Relaxed structures from a DFT study of interstitial H near the interface of Al2O3 on GaN(0001)

They can include metastable forms and reference structures, such as a clean host or a free molecule. Learned potentials proposed many of the starting structures, and made any amorphous part.

A periodic cell (Al104Ga150H9N150O158, charge -1), relaxed in HSE06:
571
Lattice="11.037 11.47 0 -11.92 11.47 0 -0.3313 -0.3754 23.6772" pbc="T T T"
N 0.81 10.073 0.008
N 5.172 14.724 -0.001
N 2.108 15.478 0.041
N -4.048 16.967 0.044
N 0.355 21.562 0.048
N 2.533 4 0.081
N -0.509 4.791 0.139
N -3.591 5.507 0.07
N 6.981 8.554 0.15
N 3.919 9.37 0.13
N -3.176 13.93 0.124
N 8.329 13.932 0.142
N -0.952 16.251 0.12
N 0.346 1.689 0.211
N 4.76 6.265 0.168
N 1.699 7.061 0.246
N -4.508 8.555 0.168
N -7.572 9.371 0.193
N -5.376 11.643 0.24
N 6.115 11.651 0.238
N -0.091 13.158 0.184
N 4.321 17.748 0.203
N -1.416 7.835 0.289
N -2.307 10.884 0.263
N 9.166 10.887 0.287
N 1.253 18.536 0.255
N -1.858 19.295 0.278
Ga -8.932 10.63 0.75
Ga 2.563 10.628 0.698
Ga -6.754 12.956 0.676
Ga 4.738 12.958 0.681
Ga -9.754 13.667 0.712
Ga 1.729 13.675 0.685
Ga -4.561 15.213 0.677
Ga 6.942 15.216 0.693
Ga -7.605 15.945 0.749
Ga -0.982 3.018 0.794
Ga 1.242 5.248 0.802
Ga -1.879 6.012 0.816
Ga -4.905 6.753 0.791
Ga 3.497 7.59 0.791
Ga 0.362 8.361 0.82
Ga -5.805 9.829 0.83
Ga 5.671 9.829 0.797
Ga -0.489 11.328 0.767
Ga -3.605 12.194 0.841
Ga -1.433 14.474 0.762
Ga 3.876 15.947 0.752
Ga 0.802 16.708 0.781
Ga -2.332 17.47 0.794
Ga -5.355 18.223 0.764
Ga 3.046 19.051 0.83
Ga -0.093 19.827 0.833
Ga -0.95 22.81 0.808
Ga -2.777 9.085 0.876
Ga 8.698 9.078 0.878
Ga 7.874 12.201 0.859
N 2.117 2.205 2.684
N -0.966 2.978 2.744
N 4.309 4.495 2.715
N 1.236 5.267 2.747
N -4.939 6.789 2.749
N 6.536 6.792 2.729
N 3.446 7.571 2.739
N 5.655 9.859 2.747
N -8.936 10.626 2.716
N 2.552 10.627 2.682
N -0.514 11.375 2.72
N -6.732 12.916 2.668
N 4.756 12.919 2.67
N 1.68 13.68 2.662
N -1.412 14.444 2.715
N -4.522 15.203 2.677
N 6.966 15.203 2.692
N 3.872 15.963 2.717
N 0.796 16.735 2.731
N -2.301 17.488 2.748
N -1.854 6.019 2.766
N 0.364 8.332 2.761
N -2.747 9.092 2.802
N 8.731 9.092 2.805
N -5.828 9.857 2.767
N -3.625 12.161 2.77
N 7.856 12.165 2.788
N 2.999 19.038 2.765
N -0.084 19.803 2.77
N -0.962 22.848 2.752
Ga 4.766 6.281 3.35
Ga -8.485 12.41 3.348
Ga 2.998 12.408 3.326
Ga -0.079 13.168 3.34
Ga -6.279 14.691 3.331
Ga 5.207 14.69 3.337
Ga 0.36 1.699 3.373
Ga 2.554 3.981 3.366
Ga -0.525 4.756 3.399
Ga -3.626 5.503 3.372
Ga 1.685 7.05 3.386
Ga -1.408 7.809 3.387
Ga -4.514 8.573 3.405
Ga 6.959 8.574 3.397
Ga -7.607 9.362 3.377
Ga 3.877 9.363 3.357
Ga 0.81 10.116 3.381
Ga -2.287 10.886 3.383
Ga 9.184 10.883 3.407
Ga -5.407 11.659 3.362
Ga 6.073 11.654 3.366
Ga -3.189 13.957 3.358
Ga 8.294 13.956 3.385
Ga 2.113 15.449 3.356
Ga -0.97 16.222 3.374
Ga -4.075 16.975 3.355
Ga 4.327 17.747 3.361
Ga 1.234 18.515 3.391
Ga -1.858 19.274 3.39
Ga 0.356 21.584 3.408
N 0.347 1.693 5.332
N 2.538 3.985 5.325
N -3.625 5.516 5.325
N 4.759 6.293 5.308
N 1.67 7.042 5.337
N -1.411 7.807 5.338
N -4.511 8.588 5.348
N 6.967 8.591 5.345
N -7.614 9.358 5.328
N 3.872 9.357 5.314
N 0.792 10.105 5.329
N -2.292 10.881 5.333
N -5.404 11.654 5.312
N 6.079 11.651 5.319
N -8.499 12.408 5.308
N 2.987 12.407 5.292
N -0.091 13.164 5.301
N -3.181 13.943 5.315
N 8.3 13.939 5.344
N -6.28 14.698 5.293
N 5.205 14.696 5.299
N 2.101 15.456 5.316
N -0.976 16.222 5.329
N -4.071 16.992 5.309
N 4.318 17.761 5.316
N 1.222 18.514 5.34
N -1.858 19.28 5.341
N -0.532 4.75 5.353
N 9.184 10.881 5.357
N 0.341 21.577 5.353
Ga 4.312 4.506 5.927
Ga 6.529 6.799 5.95
Ga -3.63 12.153 5.945
Ga -6.736 12.921 5.945
Ga 4.748 12.917 5.948
Ga -4.515 15.212 5.942
Ga 3.876 15.97 5.926
Ga -0.089 -0.084 6.005
Ga 2.103 2.204 5.984
Ga -0.968 2.965 5.994
Ga 1.228 5.264 5.997
Ga -1.863 6.025 5.974
Ga -4.947 6.795 5.953
Ga -8.047 7.567 5.953
Ga 3.434 7.57 5.951
Ga 0.35 8.32 5.978
Ga -2.729 9.09 5.965
Ga 8.743 9.09 5.981
Ga -5.844 9.871 5.954
Ga 5.635 9.871 5.963
Ga -8.936 10.632 5.979
Ga 2.551 10.628 5.962
Ga -0.524 11.385 5.969
Ga 7.844 12.149 5.976
Ga 1.665 13.67 5.96
Ga -1.411 14.435 5.959
Ga 6.965 15.208 5.964
Ga 0.783 16.731 5.981
Ga -2.309 17.495 5.961
Ga -0.098 19.791 5.99
N 2.087 2.206 7.946
N -4.072 3.74 7.915
N 4.3 4.519 7.871
N -1.872 6.02 7.926
N -4.943 6.812 7.899
N 6.534 6.819 7.897
N -8.057 7.574 7.904
N 3.421 7.575 7.903
N 0.346 8.309 7.93
N -2.716 9.084 7.913
N 8.758 9.089 7.933
N -5.852 9.882 7.9
N 5.628 9.885 7.915
N -8.953 10.632 7.928
N 2.538 10.626 7.911
N -0.518 11.371 7.921
N -3.633 12.142 7.896
N 7.84 12.137 7.934
N -6.755 12.925 7.891
N 4.733 12.923 7.898
N 1.653 13.671 7.921
N -1.41 14.426 7.918
N -4.516 15.217 7.891
N 3.87 15.982 7.869
N 0.77 16.733 7.949
N -2.317 17.495 7.911
N -0.1 19.783 7.944
N -0.082 -0.094 7.963
N -0.965 2.954 7.957
N 1.212 5.264 7.969
Ga -6.716 6.299 8.492
Ga 4.762 6.303 8.497
Ga -4.504 8.618 8.506
Ga 6.97 8.62 8.531
Ga -7.621 9.367 8.537
Ga 3.862 9.36 8.548
Ga -2.289 10.877 8.546
Ga -5.415 11.676 8.538
Ga -3.192 13.927 8.518
Ga -6.297 14.713 8.494
Ga 5.183 14.704 8.517
Ga 2.124 15.453 8.529
Ga 0.343 1.671 8.648
Ga -2.748 2.453 8.552
Ga 2.561 3.984 8.559
Ga -0.575 4.751 8.599
Ga -3.637 5.53 8.563
Ga 1.673 7.06 8.587
Ga -1.41 7.789 8.587
Ga -10.694 10.082 8.621
Ga 0.791 10.081 8.587
Ga 9.186 10.876 8.591
Ga 6.056 11.672 8.582
Ga -8.507 12.407 8.588
Ga 2.98 12.399 8.568
Ga -0.104 13.139 8.593
Ga -1.021 16.22 8.567
Ga -4.082 17.004 8.553
Ga 1.229 18.525 8.577
Ga -1.859 19.258 8.593
N -6.706 6.318 10.417
N 4.774 6.324 10.42
N -4.497 8.67 10.435
N -6.309 14.74 10.415
N 5.17 14.728 10.449
N -2.753 2.456 10.488
N 2.582 3.985 10.521
N -3.669 5.536 10.527
N -1.408 7.756 10.543
N 6.976 8.674 10.465
N -7.636 9.382 10.477
N 3.847 9.367 10.49
N 0.804 10.018 10.539
N -2.271 10.88 10.484
N 9.204 10.88 10.539
N -5.444 11.722 10.482
N 6.013 11.724 10.543
N -8.539 12.406 10.543
N 2.948 12.394 10.52
N -3.199 13.932 10.452
N 2.15 15.453 10.485
N -1.052 16.216 10.537
N -4.11 17.011 10.514
N -1.855 19.221 10.546
N 0.332 1.637 10.647
N -0.608 4.748 10.578
N 1.688 7.038 10.571
N -10.684 10.014 10.585
N -0.121 13.104 10.579
N 1.25 18.497 10.56
Ga 1.215 5.232 11.041
Ga -5.853 9.928 11.045
Ga -4.549 15.197 11.028
Ga 0.77 16.683 11.003
Ga -4.101 3.722 11.055
Ga 4.359 4.565 11.086
Ga -4.974 6.876 11.059
Ga 6.505 6.871 11.08
Ga -7.997 7.593 11.081
Ga 3.482 7.58 11.114
Ga -2.71 9.113 11.079
Ga 8.764 9.101 11.113
Ga 5.613 9.918 11.106
Ga -3.644 12.141 11.131
Ga -6.779 13.002 11.149
Ga 1.656 13.682 11.136
Ga -1.462 14.401 11.113
Ga 3.915 16.032 11.091
Ga 2.109 2.226 11.233
Ga -1.021 2.931 11.165
Ga -8.952 10.622 11.209
Ga 2.529 10.611 11.19
Ga -0.522 11.264 11.237
Ga 7.824 12.142 11.181
Ga 4.662 13.008 11.201
Ga -1.95 6.028 11.29
Ga 0.336 8.255 11.272
Ga -12 11.264 11.306
Ga -2.391 17.486 11.281
Ga -0.108 19.699 11.27
H -3.583 12.069 12.662
H 7.862 12.093 12.718
O -4.902 7.393 12.819
O 6.588 7.37 12.845
O -4.651 14.87 12.849
O 0.64 16.469 12.829
O 1.108 5.084 12.881
O -7.601 7.536 12.881
O 3.853 7.471 12.918
O -2.413 8.964 12.904
O 5.283 9.949 12.923
O -6.142 10 12.863
O -7.124 13.42 12.907
O 6.832 14.85 12.876
O -7.214 16.255 12.936
O -2.846 20.398 12.938
O -0.248 10.646 12.999
O 4.216 13.516 12.969
O 1.387 13.89 12.958
O -1.558 14.482 13.037
O 4.277 16.267 12.953
O 1.792 2.504 13.069
O -1.132 3.041 13.091
O 2.534 10.832 13.069
O -8.936 10.855 13.101
O -2.867 17.58 13.148
O -0.695 22.153 13.093
O -2.454 6.154 13.156
O 0.241 7.891 13.193
O -0.211 19.293 13.175
Al -3.347 7.687 13.646
Al -6.374 14.794 13.731
Al -3.776 19.105 13.689
Al 0.448 3.647 13.809
Al 5.282 8.329 13.843
Al -6.173 8.389 13.8
Al -3.236 14.403 13.823
Al 5.144 14.816 13.782
Al 0.077 14.988 13.758
Al -2.812 2.916 13.923
Al -7.322 10.871 13.91
Al 3.571 17.588 13.924
Al 3.969 6.056 13.992
Al 0.835 6.426 14.003
Al 4.092 10.8 14.007
Al 0.371 17.797 13.953
Al -0.916 9.224 14.07
Al -1.354 20.647 14.086
Al 1.064 11.213 14.207
Al -10.38 11.157 14.317
Al 2.507 13.838 14.366
O -3.408 12.814 14.637
Al -9.18 13.911 14.586
O 8.174 12.786 14.74
O -0.314 5.265 14.841
O -4.503 8.621 14.834
O -0.203 12.392 14.836
O 1.977 17.67 14.759
O 2.39 6.27 14.883
O 6.97 8.604 14.868
O -0.712 16.628 14.857
Al -2.543 17.172 14.945
Al -2.161 5.775 14.955
O 4.178 9.335 15.025
O -7.226 9.423 14.962
O 5.02 11.923 15.003
O -6.485 11.963 14.99
O -7.883 15.089 15.009
O 0.352 0.796 15.147
O 5.107 6.828 15.068
O -6.399 6.899 15.055
O -1.8 7.677 15.118
O -2.075 10.299 15.149
O 3.718 14.997 15.067
O -2.995 15.469 15.149
O -2.231 19.062 15.112
O -2.502 4.036 15.204
O 9.427 10.227 15.22
Al -1.899 12.037 15.204
O 2.556 12.222 15.17
O 6.252 14.431 15.206
O -5.356 14.476 15.219
O 0.258 21.117 15.247
O 0.647 9.832 15.291
O -8.978 12.258 15.255
O 0.991 14.565 15.264
O 1.255 3.17 15.39
Al 9.65 11.956 15.366
Al -4.985 12.661 15.543
O -3.984 5.937 15.647
Al 6.526 12.612 15.574
O -4.369 17.42 15.672
Al -3.503 9.638 15.923
Al 7.956 9.625 15.964
Al -4.965 7.34 16.122
Al 6.516 7.315 16.145
Al -4.028 4.219 16.3
Al -4.486 15.694 16.266
Al 0.141 13.341 16.41
O -4.291 11.075 16.477
O 7.228 11.091 16.548
Al -7.493 12.312 16.49
Al 3.967 12.304 16.537
Al 1.97 17.956 16.51
Al 0.557 1.939 16.637
Al -0.224 5.012 16.643
Al -7.419 9.15 16.646
Al 2.334 6.503 16.674
Al 4.015 9.084 16.732
O -1.694 13 16.657
Al -7.597 15.43 16.741
Al -0.537 16.427 16.68
O -8.912 8.218 16.832
Al 3.836 15.367 16.796
O -1.206 1.39 16.856
O -1.798 5.859 16.944
O -2.149 17.219 16.934
O 0.311 17.901 16.925
Al 0.535 20.594 16.898
Al 0.601 10.149 17.04
Al -2.267 19.023 17.029
O 0.675 6.378 17.058
Al -1.787 7.682 17.052
O -3.497 8.271 17.059
O -3.901 19.727 17.083
O -5.818 12.889 17.174
O 5.645 12.902 17.183
O -6.152 8.069 17.35
O 2.717 8.069 17.268
O -8.128 13.834 17.301
O 5.405 8.08 17.369
O -7.542 10.745 17.443
O 0.737 11.937 17.394
O 5.455 15.947 17.367
O -6.009 15.989 17.37
O 2.801 16.707 17.425
O -1.137 20.34 17.448
O -0.122 3.497 17.528
O 3.203 5.157 17.466
O -0.838 9.153 17.486
O 3.954 10.728 17.456
O 3.266 13.805 17.459
O -0.217 14.878 17.491
O -3.432 15.26 17.736
O -2.99 3.83 17.787
Al -1.917 2.469 18.032
Al -4.833 11.779 18.007
Al -2.45 13.849 17.966
Al 6.671 11.851 18.064
O -10.465 12.835 18.09
O -9.932 9.863 18.491
O 1.568 9.958 18.592
Al -2.408 5.39 18.684
O -3.469 12.565 18.684
Al -2.82 16.76 18.679
O 8.024 12.661 18.756
O -1.748 7.246 18.972
Al -8.6 13.804 18.999
O -2.21 18.612 18.968
Al -6.405 7.697 19.066
Al 5.087 7.681 19.063
Al -1.647 20.779 19.113
Al -1.247 9.313 19.234
O -5.623 10.786 19.228
O 5.895 10.811 19.247
Al -10.412 11.462 19.208
Al -6.019 16.113 19.195
Al 5.51 16.146 19.172
Al -7.436 10.647 19.342
Al 4.061 10.659 19.348
Al 1.04 11.586 19.28
Al 3.067 13.873 19.265
O -1.088 22.488 19.324
Al 0.283 3.458 19.404
O 2.114 3.638 19.387
O -0.783 4.959 19.449
Al 2.941 5.291 19.385
O -6.793 6.02 19.415
O 4.668 6.011 19.432
Al 1.983 8.419 19.448
O -7.752 8.807 19.428
O -2.843 10.132 19.425
O 8.677 10.112 19.369
O -1.492 13.684 19.444
Al -0.057 14.775 19.393
O 1.816 15.207 19.435
O -1.131 16.364 19.359
Al 2.507 16.855 19.376
O -0.944 2.186 19.531
O 1.695 6.588 19.508
O 3.817 8.837 19.522
O -0.666 11.026 19.502
O 1.245 18.139 19.46
O -8.555 12.079 19.591
O 2.967 12.101 19.572
H 0.844 13.212 19.603
O -3.918 5.244 19.718
Al -2.116 11.977 19.701
Al 9.391 11.965 19.677
O -7.111 14.751 19.68
O -4.358 16.636 19.7
Al 1.476 19.927 19.664
Al -0.151 6.66 19.786
O 4.558 14.76 19.751
Al -0.626 18.084 19.77
O 6.516 8.098 19.947
Al -4.417 9.724 19.907
Al 7.094 9.703 19.87
O -4.996 8.118 19.96
O 0.135 8.474 20.044
O -0.352 19.949 20.077
O -10.354 11.196 21.147
O 1.183 11.184 21.216
O 0.528 3.62 21.329
O 3.081 5.097 21.311
O -7.525 10.623 21.316
O 3.998 10.66 21.331
O 0.098 15.068 21.311
O 2.626 16.666 21.331
O 2.06 8.61 21.394
O -2.645 12.111 21.427
O 8.889 12.092 21.426
O 6.335 13.548 21.422
O -5.194 13.565 21.358
O -0.695 6.313 21.545
O -9.457 8.663 21.48
O 3.025 13.784 21.472
O -6.095 16.239 21.538
O -1.149 17.747 21.514
O -2.506 3.87 21.61
O -5.638 4.814 21.609
O 7.243 9.76 21.641
O -8.509 13.743 21.555
Al -6.68 14.422 21.567
Al 4.888 14.451 21.635
O -2.95 15.319 21.593
Al -4.303 16.594 21.639
Al -3.852 5.152 21.678
O -3.453 6.938 21.742
O -1.461 9.241 21.693
Al 0.544 9.561 21.697
O -4.275 9.778 21.672
Al -8.767 11.925 21.685
Al 2.741 11.927 21.684
O -3.887 18.38 21.724
O 4.861 7.626 21.756
O -6.651 7.659 21.765
Al 1.814 15.14 21.8
O -1.887 20.724 21.754
Al 0.021 21.07 21.775
Al 2.236 3.631 21.861
Al -0.863 4.533 21.93
Al -4.848 8.077 21.907
Al 6.646 8.063 21.881
Al 3.67 8.997 21.909
Al -3.586 13.61 21.918
Al 7.951 13.607 21.933
Al -1.301 15.963 21.91
Al 4.496 5.892 21.978
Al -7.828 9.01 22.013
Al 4.056 17.387 22.025
Al -1.832 7.523 22.137
Al -2.711 10.467 22.116
Al 8.767 10.468 22.144
Al -2.274 18.975 22.124
H -0.432 12.764 22.842
H -0.013 1.297 22.869
H 1.361 6.717 22.905
H -5.669 11.233 22.899
H 5.816 11.257 22.895
H 0.93 18.194 22.914
N -8.824 11.982 23.661
N 2.677 12.01 23.654
N -6.657 14.338 23.661
